Relaxed crystal structures

MgPuO4 (Cmmm), relaxed in r2SCAN:
{"group": "Cmmm", "cell": {"a": 6.464, "b": 6.642, "c": 3.427}, "sites": [["Mg", "2a", 0, 0, 0], ["Pu", "2c", 0.5, 0, 0.5], ["O", "4h", 0.2047, 0, 0.5], ["O", "4i", 0, 0.3047, 0]]}

MgWO4 (Cmmm), relaxed in r2SCAN:
{"group": "Cmmm", "cell": {"a": 6.476, "b": 6.831, "c": 3}, "sites": [["Mg", "2a", 0, 0, 0], ["W", "2c", 0.5, 0, 0.5], ["O", "4h", 0.2136, 0, 0.5], ["O", "4i", 0, 0.3152, 0]]}

NiWO4 (Cmmm), relaxed in r2SCAN:
{"group": "Cmmm", "cell": {"a": 6.395, "b": 6.676, "c": 2.989}, "sites": [["Ni", "2a", 0, 0, 0], ["W", "2c", 0.5, 0, 0.5], ["O", "4h", 0.2082, 0, 0.5], ["O", "4i", 0, 0.3105, 0]]}
